Relaxed structures from a DFT study of interstitial H in amorphous In-Zn oxide (In:Zn = 2:1)

They can include metastable forms and reference structures, such as a clean host or a free molecule. Learned potentials proposed many of the starting structures, and made any amorphous part.

A periodic cell (HIn48O96Zn24, charge +1), relaxed in HSE06:
169
Lattice="13.0828 0 0 0 13.0828 0 0 0 13.0828" pbc="T T T"
Zn 9.75 3.739 0.124
O 10.56 1.92 0.394
O 6.073 7.964 0.412
O 5.03 11.441 0.449
O 0.366 3.005 0.628
O 0.054 7.88 0.581
O 8.104 12.984 0.698
O 5.48 1.17 0.784
O 8.158 9.691 0.842
O 3.072 3.242 0.891
O 11.062 5.034 0.913
O 3.158 8.906 0.854
O 10.695 10.771 1.041
O 0.395 11.069 0.99
O 2.318 0.131 1.138
O 8.164 3.091 1.137
O 10.304 7.863 1.08
In 6.148 9.957 1.204
O 5.39 5.297 1.274
Zn 1.776 1.909 1.622
O 8.039 6.31 1.616
Zn 4.247 12.93 1.642
In 7.225 1.333 1.911
O 1.236 5.395 1.926
In 3.377 5.075 2.023
In 7.096 4.439 2.211
Zn 10.261 1.662 2.295
In 12.705 4.124 2.253
Zn 1.812 11.721 2.294
In 10.078 6.227 2.441
Zn 0.297 7.168 2.38
In 5.857 7.151 2.373
In 9.668 9.462 2.378
In 12.008 11.567 2.377
O 3.267 10.717 2.959
O 11.214 3.107 3.117
O 3.885 6.88 3.055
In 2.966 8.705 3.128
O 6.117 9.129 3.095
O 11.167 0.147 3.254
O 0.991 2.277 3.421
O 6.359 2.681 3.387
O 12.071 6.059 3.463
O 4.469 0.014 3.562
O 8.669 1.148 3.56
O 8.604 10.877 3.606
O 0.963 8.43 3.683
O 3.743 3.902 3.776
O 9.09 4.881 3.82
O 11.31 9.967 3.761
O 0.483 11.967 3.773
O 6.399 5.732 3.851
O 9.292 7.858 3.865
Zn 4.683 1.72 4.337
In 12.883 0.86 4.414
Zn 0.116 10.017 4.436
In 9.55 12.486 4.479
Zn 2.183 3.186 4.694
In 4.04 11.35 4.747
In 8.069 6.425 4.804
In 7.255 9.829 4.756
In 10.445 3.71 4.91
In 7.52 2.182 5.079
In 4.938 4.906 5.079
Zn 10.466 8.834 5.174
O 3.482 9.126 5.256
In 12.95 6.296 5.375
O 11.562 2.039 5.618
O 6.756 7.97 5.734
O 5.868 10.993 5.735
O 1.178 4.406 5.807
O 5.986 1.147 5.926
O 3.475 2.204 5.94
O 6.378 3.878 6.2
O 11.616 4.825 6.242
O 10.954 12.29 6.206
O 9.062 2.814 6.314
O 8.913 9.601 6.294
O 8.418 12.869 6.268
O 0.653 0.808 6.391
O 11.487 7.727 6.396
O 0.177 10.232 6.36
O 2.851 11.725 6.362
O 4.158 6.089 6.517
In 4.823 8.082 6.513
O 1.318 7.069 6.557
O 8.64 6.059 6.724
In 1.9 9.075 6.799
In 12.907 3.088 6.914
In 2.668 0.565 6.957
Zn 12.835 12.105 6.951
In 10.227 1.078 7.113
In 6.35 12.517 7.081
In 5.211 2.464 7.492
In 2.323 5.431 7.458
In 8.095 8.038 7.482
In 9.358 11.282 7.531
In 7.958 4.244 7.704
In 10.77 6.095 7.718
Zn 12.072 9.181 7.672
H 2.963 11.304 7.894
O 3.574 8.711 7.972
O 4.653 0.415 8.136
O 11.657 2.006 8.37
O 3.913 3.833 8.486
O 1.011 3.87 8.466
O 7.01 2.588 8.602
O 6.419 8.367 8.622
O 7.37 11.407 8.59
O 9.862 4.441 8.72
O 0.651 9 8.721
O 9.5 7.357 8.832
O 10.646 10.048 8.753
O 9.784 12.911 8.808
O 2.865 11.252 8.886
O 12.847 12.16 8.945
O 2.035 1.03 9.034
O 12.372 6.118 9.026
Zn 2.413 2.871 9.363
O 2.544 6.279 9.443
O 7.341 5.194 9.612
In 13.065 1.065 9.707
Zn 10.595 3.035 9.839
In 3.709 8.136 9.911
Zn 12.963 4.544 9.975
In 1.191 10.603 9.979
In 3.572 12.883 9.963
Zn 6.786 6.982 10.052
In 0.606 7.334 10.083
In 6.678 9.996 10.13
Zn 8.274 12.831 10.119
In 11.159 11.584 10.238
In 4.098 4.895 10.311
Zn 9.171 5.388 10.364
In 10.052 8.432 10.44
In 7.187 3.115 10.617
O 12.283 2.92 10.75
O 4.996 6.695 10.821
O 4.762 9.698 10.842
O 7.825 8.38 11.036
O 2.038 8.639 11.139
O 2.737 3.488 11.184
O 12.017 8.099 11.221
O 7.557 1.191 11.261
O 9.227 3.542 11.275
O 4.64 0.739 11.35
O 12.82 10.919 11.376
O 7.3 11.499 11.424
O 2.46 11.659 11.448
O 5.482 3.816 11.522
O 9.945 12.726 11.475
O 0.285 5.63 11.637
O 10.227 10.059 11.618
O 0.134 0.614 11.69
O 9.71 6.592 11.752
Zn 6.238 13.011 12.315
Zn 9.115 1.134 12.459
Zn 12.253 2.013 12.54
In 4.329 2.412 12.536
In 3.584 10.269 12.467
In 1.618 4.426 12.738
In 11.688 6.558 12.658
Zn 1.019 12.342 12.65
Zn 4.907 6.505 12.787
In 12.122 9.658 12.846
In 9.005 11.315 12.785
O 3.006 6.039 12.988
Zn 1.944 7.709 12.999
In 8.293 7.675 13.056

A periodic cell (HIn48O96Zn24, charge -1), relaxed in r2SCAN:
169
Lattice="13.0828 0 0 0 13.0828 0 0 0 13.0828" pbc="T T T"
In 8.351 7.748 0.081
Zn 9.696 3.743 0.206
O 5.031 11.408 0.247
O 6.088 8.001 0.439
O 10.505 1.946 0.465
O 0.313 3.032 0.616
O 0.084 7.842 0.592
O 5.467 1.181 0.657
O 3.242 8.851 0.791
O 3.022 3.229 0.883
O 0.576 10.972 0.874
O 8.112 12.968 0.89
O 11.008 5.038 0.968
O 8.193 9.715 1.008
O 2.374 0.143 1.098
H 12.727 0.649 1.143
O 8.124 2.977 1.243
O 10.348 7.899 1.226
In 6.147 10.009 1.204
O 10.812 10.874 1.194
O 5.373 5.331 1.28
Zn 4.256 12.874 1.45
Zn 1.696 1.879 1.577
O 8.019 6.307 1.671
In 12.164 12.23 1.867
In 3.34 5.122 2.014
O 1.191 5.407 1.955
In 6.997 1.172 2.11
In 7.056 4.404 2.218
In 12.653 4.104 2.262
Zn 1.83 11.713 2.261
Zn 10.099 1.674 2.37
Zn 0.321 7.184 2.423
In 5.852 7.175 2.404
In 10.032 6.245 2.528
In 9.841 9.556 2.531
O 3.493 10.886 2.658
In 2.982 8.845 2.958
O 3.856 6.961 3.066
O 6.032 9.206 3.136
O 5.182 0.058 3.232
O 11.161 3.088 3.156
O 11.069 0.175 3.367
O 0.936 2.247 3.395
O 6.263 2.757 3.521
O 12.043 6.045 3.454
O 0.988 8.63 3.478
O 8.57 10.882 3.641
O 0.429 12.01 3.594
O 8.581 1.127 3.65
O 3.614 3.913 3.708
O 9.054 4.854 3.886
O 6.337 5.705 3.871
O 9.137 7.895 4.006
O 11.23 9.909 4.08
Zn 0.048 10.14 4.298
In 4.568 11.354 4.339
In 12.846 0.82 4.429
Zn 4.707 1.531 4.403
In 9.57 12.415 4.554
Zn 2.158 3.088 4.656
In 7.394 9.634 4.782
In 7.994 6.355 4.897
In 10.409 3.655 4.967
In 4.945 4.654 5.029
O 3.631 9.338 5.006
In 7.524 2.18 5.153
In 12.931 6.084 5.345
Zn 10.454 8.76 5.383
O 11.521 1.965 5.671
O 6.075 10.976 5.691
O 3.178 12.023 5.703
O 1.139 4.285 5.792
O 6.664 7.869 5.81
O 3.481 2.122 5.857
O 5.974 1.118 5.967
In 4.571 7.881 6.134
O 6.395 3.849 6.283
O 11.579 4.732 6.324
O 0.5 10.317 6.259
O 10.914 12.207 6.339
O 8.431 12.906 6.345
O 0.639 0.714 6.409
O 9.049 2.821 6.418
O 4.053 5.915 6.39
O 11.576 7.58 6.388
O 8.886 9.519 6.44
O 1.255 7.031 6.475
In 2.58 10.263 6.714
O 8.644 6.034 6.807
In 2.653 0.443 6.988
In 12.893 3.006 6.954
Zn 12.755 11.998 6.987
Zn 0.09 8.51 7.113
In 6.366 12.482 7.094
In 10.189 1.055 7.196
In 2.241 5.419 7.441
In 5.212 2.422 7.563
In 8.014 7.972 7.606
In 9.311 11.266 7.649
O 3.686 8.809 7.74
In 7.97 4.232 7.8
In 10.793 6.104 7.791
O 4.64 0.362 8.123
O 11.627 2.033 8.431
O 2.469 11.549 8.415
O 3.926 3.815 8.499
O 1.003 3.856 8.49
O 7.317 11.452 8.649
O 7.009 2.565 8.688
O 9.871 4.448 8.818
O 6.427 8.36 8.818
O 0.75 8.966 8.826
O 9.722 12.989 8.923
O 2.013 1.063 9.033
O 12.473 6.118 9.009
O 9.473 7.277 8.96
O 12.682 12.201 8.957
O 10.248 10.138 9.108
Zn 2.429 2.867 9.377
O 2.61 6.321 9.37
In 13.05 1.096 9.719
O 7.31 5.21 9.693
In 3.747 8.203 9.709
In 1.046 10.742 9.799
In 3.537 12.77 9.858
Zn 10.564 3.046 9.952
Zn 12.931 4.531 9.996
Zn 6.807 7.001 10.224
In 0.634 7.366 10.171
In 6.72 10.032 10.18
Zn 8.275 12.887 10.224
In 4.099 4.957 10.309
Zn 9.168 5.465 10.415
In 11.062 11.617 10.362
In 10.044 8.511 10.495
O 4.683 9.905 10.59
In 7.17 3.151 10.706
O 12.254 2.934 10.837
O 4.96 6.788 10.856
O 4.572 0.736 11.241
O 2.717 3.531 11.168
O 7.83 8.423 11.168
O 2.191 8.58 11.196
O 12.021 8.098 11.261
O 2.428 11.611 11.276
O 7.513 1.214 11.362
O 9.19 3.6 11.359
O 12.793 10.936 11.369
O 7.348 11.529 11.494
O 5.438 3.86 11.555
O 0.284 5.642 11.64
O 0.229 0.655 11.686
O 9.943 12.783 11.654
O 9.705 6.615 11.85
O 10.246 9.992 11.903
Zn 6.14 13.001 12.234
In 3.529 10.176 12.321
In 4.25 2.4 12.482
Zn 12.206 1.908 12.619
Zn 1.059 12.299 12.562
Zn 8.984 1.161 12.653
In 1.587 4.413 12.744
In 11.68 6.557 12.709
Zn 4.883 6.572 12.81
In 12.178 9.659 12.916
O 3.002 6.013 13.013
Zn 1.947 7.669 13.002
In 9.026 11.337 12.951

A periodic cell (HIn48O96Zn24, charge -1), relaxed in HSE06:
169
Lattice="13.0828 0 0 0 13.0828 0 0 0 13.0828" pbc="T T T"
In 8.351 7.746 0.093
Zn 9.681 3.744 0.204
O 5.035 11.383 0.266
O 10.502 1.953 0.456
O 6.088 7.987 0.451
O 0.323 3.051 0.611
O 0.055 7.854 0.593
O 5.474 1.183 0.655
O 3.217 8.887 0.788
O 3.032 3.234 0.872
O 0.549 10.987 0.858
O 8.11 12.967 0.875
O 11.001 5.054 0.968
O 8.187 9.719 1.002
O 2.381 0.14 1.093
H 12.717 0.648 1.172
O 8.112 2.995 1.248
O 10.315 7.894 1.246
In 6.149 9.985 1.203
O 10.803 10.881 1.196
O 5.367 5.324 1.291
Zn 4.266 12.872 1.449
Zn 1.702 1.884 1.581
O 8.012 6.294 1.674
In 12.155 12.222 1.879
In 3.334 5.128 2.025
O 1.188 5.405 1.976
In 7.012 1.185 2.091
In 12.637 4.131 2.233
In 7.035 4.404 2.213
Zn 1.824 11.707 2.241
Zn 10.132 1.678 2.373
Zn 0.314 7.196 2.427
In 5.864 7.165 2.407
In 10.021 6.247 2.535
In 9.849 9.558 2.528
O 3.475 10.877 2.696
O 3.873 6.971 3.038
In 3.005 8.843 2.975
O 6.059 9.189 3.127
O 5.175 0.05 3.236
O 11.184 3.103 3.161
O 11.073 0.174 3.385
O 0.965 2.215 3.408
O 6.277 2.744 3.507
O 12.038 6.058 3.458
O 1.022 8.631 3.466
O 8.58 1.132 3.643
O 0.421 12.003 3.585
O 3.626 3.953 3.731
O 8.608 10.866 3.669
O 9.085 4.875 3.912
O 6.35 5.702 3.879
O 9.111 7.897 4.015
O 11.262 9.837 4.052
Zn 0.066 10.127 4.295
In 4.563 11.363 4.347
In 12.862 0.816 4.426
Zn 4.726 1.533 4.403
In 9.555 12.437 4.554
Zn 2.166 3.099 4.658
In 7.4 9.63 4.779
In 7.997 6.356 4.905
In 10.42 3.651 4.968
O 3.653 9.33 5.036
In 7.523 2.187 5.142
In 4.945 4.695 5.05
In 12.905 6.077 5.347
Zn 10.446 8.75 5.376
O 11.542 1.972 5.671
O 6.092 10.99 5.664
O 3.214 12.014 5.743
O 3.485 2.107 5.849
O 1.125 4.286 5.792
O 6.67 7.878 5.82
O 5.995 1.124 5.978
In 4.598 7.907 6.187
O 6.388 3.85 6.275
O 11.568 4.733 6.33
O 0.524 10.309 6.264
O 10.906 12.206 6.336
O 8.434 12.899 6.34
O 0.649 0.68 6.392
O 9.051 2.812 6.396
O 4.044 5.947 6.396
O 11.563 7.571 6.4
O 8.888 9.525 6.447
O 1.226 7.017 6.464
In 2.595 10.268 6.73
O 8.628 6.039 6.814
In 2.656 0.452 6.977
In 12.884 3.027 6.954
Zn 12.757 11.995 6.978
Zn 0.092 8.507 7.113
In 6.364 12.477 7.082
In 10.202 1.05 7.183
In 2.224 5.442 7.43
In 5.229 2.415 7.56
In 8.042 7.978 7.605
In 9.301 11.277 7.648
In 7.975 4.238 7.793
In 10.802 6.107 7.806
O 3.682 8.815 7.774
O 4.635 0.371 8.122
O 11.638 2.027 8.413
O 2.466 11.553 8.429
O 3.95 3.789 8.498
O 1.01 3.87 8.471
O 7.3 11.46 8.641
O 7.016 2.587 8.679
O 9.87 4.453 8.807
O 6.467 8.373 8.809
O 0.727 8.969 8.839
O 9.717 12.999 8.902
O 1.996 1.075 9.024
O 12.474 6.118 9.022
O 9.49 7.286 8.962
O 12.671 12.197 8.957
O 10.192 10.154 9.134
Zn 2.428 2.88 9.364
O 2.62 6.301 9.353
In 13.039 1.087 9.708
O 7.316 5.216 9.687
In 3.716 8.175 9.733
In 1.04 10.747 9.789
Zn 10.567 3.054 9.94
In 3.509 12.8 9.851
Zn 12.966 4.536 10.005
Zn 6.792 7.008 10.215
In 0.604 7.379 10.181
In 6.717 10.025 10.176
Zn 8.269 12.876 10.21
In 4.114 4.936 10.282
Zn 9.162 5.468 10.415
In 11.061 11.606 10.358
In 10.023 8.514 10.51
O 4.699 9.831 10.623
In 7.18 3.15 10.692
O 12.259 2.93 10.811
O 4.949 6.758 10.851
O 2.72 3.55 11.162
O 7.825 8.419 11.18
O 2.17 8.547 11.191
O 4.539 0.725 11.257
O 7.517 1.217 11.343
O 9.185 3.603 11.349
O 11.997 8.092 11.265
O 12.784 10.913 11.345
O 2.433 11.594 11.264
O 5.441 3.833 11.528
O 7.336 11.52 11.483
O 9.924 12.754 11.632
O 0.187 0.633 11.667
O 0.283 5.647 11.658
O 9.698 6.616 11.861
O 10.245 9.982 11.92
Zn 6.144 13.009 12.226
In 3.541 10.18 12.318
In 4.259 2.403 12.481
Zn 8.994 1.141 12.638
Zn 12.216 1.927 12.61
Zn 1.065 12.307 12.552
In 1.605 4.423 12.745
In 11.671 6.566 12.71
Zn 4.871 6.566 12.814
In 12.173 9.671 12.907
In 9.014 11.328 12.941
Zn 1.935 7.685 13.016
O 2.99 6.024 13.052

A periodic cell (HIn48O96Zn24, charge -1), relaxed in r2SCAN:
169
Lattice="13.0828 0 0 0 13.0828 0 0 0 13.0828" pbc="T T T"
In 8.289 7.697 0.003
Zn 9.706 3.709 0.161
O 5 11.424 0.257
O 10.537 1.896 0.444
O 6.061 7.914 0.391
O 5.451 1.198 0.634
O 0.332 2.966 0.628
O 0.094 7.858 0.575
O 3.258 8.893 0.847
O 3.041 3.216 0.876
O 11.028 4.996 0.921
O 8.098 9.676 0.933
O 8.076 12.957 0.855
O 0.42 11.034 0.987
O 2.318 0.137 1.107
O 10.329 7.855 1.135
O 10.688 10.806 1.146
O 8.124 2.97 1.154
In 6.031 9.923 1.152
O 5.403 5.246 1.283
Zn 4.232 12.918 1.43
Zn 1.753 1.895 1.631
O 8.026 6.3 1.655
O 1.221 5.348 1.904
In 3.375 5.047 2.035
In 7.007 1.185 2.066
In 7.119 4.37 2.24
Zn 10.202 1.597 2.336
In 12.686 4.067 2.273
Zn 0.351 7.13 2.347
Zn 1.843 11.702 2.25
In 5.873 7.11 2.37
In 9.698 9.45 2.43
In 10.066 6.204 2.469
In 12.046 11.53 2.457
O 3.483 10.852 2.702
In 3.063 8.794 3.043
O 11.157 3.08 3.117
O 3.887 6.883 3.064
O 6.05 9.141 3.093
O 5.1 0.122 3.218
O 11.198 0.119 3.343
O 0.962 2.235 3.42
O 12.061 6.055 3.391
O 6.362 2.715 3.486
O 8.656 1.122 3.586
O 1.067 8.433 3.557
O 8.66 10.869 3.631
O 0.581 11.869 3.737
O 3.683 3.818 3.754
O 9.083 4.86 3.838
O 11.397 9.886 3.836
O 6.368 5.688 3.871
O 9.197 7.913 3.947
Zn 4.686 1.693 4.328
In 4.539 11.437 4.351
In 12.948 0.774 4.517
Zn 0.246 9.927 4.452
In 9.547 12.483 4.547
In 7.389 9.669 4.727
Zn 2.117 3.154 4.783
In 8.037 6.372 4.846
In 10.434 3.644 4.934
In 4.91 4.783 5.071
O 3.662 9.352 5.069
In 7.549 2.082 5.168
In 13.011 6.28 5.262
Zn 10.488 8.879 5.272
O 6.115 11.021 5.621
O 11.536 1.939 5.658
O 1.269 4.668 5.661
O 6.731 7.905 5.766
O 5.919 1.122 5.919
O 3.503 2.145 5.892
O 3.346 12.01 5.893
H 1.16 2.266 6.198
O 6.367 3.858 6.249
O 11.627 4.808 6.221
O 0.626 0.119 6.33
O 11.531 7.653 6.321
In 4.696 8.019 6.286
O 0.486 10.186 6.346
O 10.824 12.122 6.315
O 8.394 13.054 6.286
O 9.057 2.863 6.372
O 8.924 9.572 6.356
O 4.114 6.056 6.459
O 1.225 7.223 6.558
O 8.663 6.052 6.757
In 2.561 10.283 6.792
In 12.91 3.209 6.917
In 2.565 0.499 6.96
Zn 12.633 11.802 7.047
In 6.252 12.513 7.075
In 10.221 1.082 7.167
Zn 13.045 8.498 7.287
In 2.236 5.598 7.413
In 5.168 2.446 7.518
In 8.083 8.021 7.544
In 9.239 11.312 7.624
In 7.946 4.241 7.739
In 10.785 6.116 7.714
O 3.693 8.882 7.839
O 4.593 0.415 8.146
O 11.653 2.086 8.384
O 3.902 3.854 8.474
O 0.998 4.066 8.472
O 2.426 11.548 8.512
O 6.982 2.58 8.649
O 7.262 11.46 8.571
O 9.869 4.455 8.743
O 6.442 8.382 8.708
O 9.477 7.282 8.912
O 9.681 13.033 8.878
O 1.943 1.126 9.009
O 12.376 6.211 9.045
O 0.665 9.003 8.95
O 12.603 12.174 9.006
O 10.175 10.154 9.076
Zn 2.353 2.95 9.302
O 2.572 6.385 9.408
O 7.318 5.216 9.64
In 13 1.091 9.697
In 3.708 8.218 9.788
Zn 10.567 3.059 9.885
In 1.015 10.777 9.883
In 3.465 12.831 9.862
Zn 12.903 4.6 9.975
Zn 6.788 7.008 10.12
In 6.69 10.04 10.119
In 0.614 7.378 10.235
Zn 8.252 12.943 10.199
In 4.07 4.964 10.266
Zn 9.178 5.458 10.346
In 11.009 11.601 10.371
In 10.013 8.506 10.457
O 4.683 9.889 10.643
In 7.163 3.174 10.661
O 12.263 2.975 10.792
O 4.97 6.773 10.822
O 2.698 3.537 11.146
O 7.796 8.421 11.096
O 4.54 0.75 11.239
O 9.209 3.587 11.304
O 11.972 8.11 11.286
O 2.171 8.617 11.269
O 7.479 1.246 11.355
O 12.746 10.954 11.439
O 7.294 11.553 11.427
O 2.372 11.67 11.353
O 5.439 3.911 11.536
O 9.862 12.783 11.612
O 0.124 0.644 11.689
O 0.273 5.648 11.654
O 9.671 6.597 11.801
O 10.181 10.005 11.849
Zn 6.109 13.011 12.208
In 3.486 10.215 12.339
In 4.263 2.433 12.444
Zn 8.964 1.164 12.643
Zn 12.188 1.995 12.552
Zn 0.92 12.301 12.618
In 11.649 6.55 12.693
In 1.585 4.406 12.75
Zn 4.936 6.406 12.765
In 12.093 9.642 12.907
In 8.939 11.328 12.901
O 3.025 5.996 13.021
Zn 2.002 7.667 13.053

A periodic cell (HIn48O96Zn24, charge -1), relaxed in HSE06:
169
Lattice="13.0828 0 0 0 13.0828 0 0 0 13.0828" pbc="T T T"
In 8.273 7.693 0.005
Zn 9.662 3.728 0.168
O 5.021 11.411 0.268
O 10.518 1.924 0.448
O 6.06 7.914 0.4
O 0.336 3.005 0.648
O 0.051 7.888 0.56
O 5.463 1.244 0.686
O 3.216 8.947 0.814
O 7.991 12.938 0.76
O 3.041 3.26 0.879
O 11.003 5.028 0.919
O 8.107 9.685 0.899
O 0.407 11.041 0.934
O 2.349 0.163 1.105
O 10.293 7.847 1.146
In 6.056 9.918 1.142
O 10.69 10.806 1.124
O 8.096 3.002 1.185
O 5.401 5.25 1.303
Zn 4.261 12.936 1.442
Zn 1.774 1.923 1.647
O 8.004 6.294 1.663
O 1.206 5.382 1.911
In 3.366 5.109 2.042
In 7.054 1.196 2.06
In 12.632 4.155 2.21
Zn 1.849 11.712 2.185
Zn 10.27 1.604 2.347
In 7.08 4.354 2.287
Zn 0.331 7.172 2.344
In 5.904 7.105 2.373
In 9.707 9.454 2.403
In 12.066 11.492 2.426
In 10.037 6.221 2.474
O 3.466 10.86 2.726
O 3.916 6.951 3.026
In 3.068 8.819 3.009
O 11.233 3.076 3.147
O 6.08 9.137 3.069
O 5.125 0.07 3.243
O 11.271 0.1 3.323
O 12.053 6.075 3.391
O 8.706 1.062 3.504
O 1.065 2.136 3.474
O 1.095 8.473 3.504
O 6.421 2.645 3.579
O 8.703 10.844 3.615
O 0.6 11.823 3.681
O 3.687 3.947 3.752
O 11.412 9.878 3.818
O 9.138 4.888 3.859
O 6.385 5.675 3.888
O 9.171 7.925 3.946
In 4.564 11.389 4.337
Zn 4.793 1.593 4.411
Zn 0.277 9.931 4.441
In 13.014 0.721 4.5
In 9.646 12.431 4.496
Zn 2.187 3.147 4.741
In 7.423 9.636 4.697
In 10.456 3.621 4.939
In 8.049 6.366 4.857
In 4.951 4.746 5.105
O 3.65 9.392 5.083
In 7.634 1.865 5.213
In 12.97 6.18 5.273
Zn 10.493 8.874 5.263
O 6.197 11.041 5.519
O 11.639 1.919 5.666
O 1.209 4.534 5.693
O 3.544 2.124 5.831
O 6.711 7.9 5.76
O 8.566 0.067 6.146
O 5.966 1.062 6.067
O 3.712 12.029 6.144
O 0.792 13.014 6.2
O 9.077 2.861 6.335
O 6.349 3.86 6.319
O 11.61 4.777 6.253
O 11.539 7.63 6.304
In 4.667 8.002 6.25
O 8.916 9.57 6.342
O 0.57 10.155 6.336
O 10.856 12.051 6.326
O 4.08 6.052 6.42
O 1.211 7.118 6.511
H 1.262 2.153 6.624
O 8.655 6.066 6.763
In 2.607 10.326 6.836
In 12.931 3.193 6.948
In 2.571 0.566 6.995
Zn 12.662 11.775 7.026
In 10.277 1.043 7.128
In 5.771 12.346 7.102
Zn 0.024 8.457 7.231
In 2.241 5.551 7.413
In 8.086 8.033 7.535
In 5.225 2.465 7.569
In 9.093 11.362 7.564
In 7.965 4.238 7.728
In 10.784 6.127 7.721
O 3.711 8.877 7.831
O 4.455 0.548 8.257
O 11.626 2.062 8.395
O 7.083 11.45 8.437
O 3.886 3.838 8.479
O 0.983 4.1 8.505
O 2.428 11.554 8.557
O 7.019 2.613 8.688
O 9.865 4.472 8.737
O 6.469 8.392 8.707
O 9.605 13.025 8.821
O 9.482 7.3 8.9
O 0.62 9.004 8.928
O 12.571 12.176 8.982
O 1.867 1.13 9.086
O 12.351 6.218 9.064
O 9.941 10.195 9.089
Zn 2.321 2.958 9.32
O 2.575 6.386 9.381
O 7.32 5.238 9.638
In 12.939 1.082 9.73
In 3.692 8.203 9.781
Zn 10.539 3.071 9.876
In 0.99 10.766 9.863
Zn 12.9 4.617 10.007
In 3.362 12.908 9.953
Zn 6.763 7.022 10.118
In 6.689 10.054 10.075
In 0.582 7.393 10.221
Zn 8.237 13.005 10.187
In 4.057 4.959 10.254
Zn 9.168 5.483 10.336
In 10.947 11.581 10.298
In 9.958 8.519 10.456
O 4.697 9.839 10.648
In 7.167 3.219 10.676
O 12.226 2.985 10.789
O 4.946 6.756 10.817
O 7.777 8.429 11.109
O 2.692 3.569 11.159
O 2.142 8.61 11.227
O 4.499 0.738 11.334
O 9.195 3.62 11.312
O 11.938 8.124 11.265
O 7.303 11.575 11.343
O 7.477 1.29 11.36
O 12.699 10.969 11.375
O 2.343 11.642 11.361
O 5.423 3.909 11.523
O 9.868 12.787 11.573
O 0.093 0.667 11.709
O 0.263 5.671 11.68
O 9.656 6.614 11.809
O 10.178 10.015 11.829
Zn 6.147 13.04 12.248
In 3.516 10.229 12.316
In 4.277 2.457 12.481
Zn 8.981 1.152 12.626
Zn 12.188 2.045 12.565
Zn 0.889 12.305 12.586
In 11.628 6.584 12.685
In 1.598 4.438 12.762
Zn 4.92 6.422 12.773
In 8.928 11.327 12.848
In 12.084 9.669 12.855
Zn 1.974 7.708 13.031
O 3.01 6.034 13.052
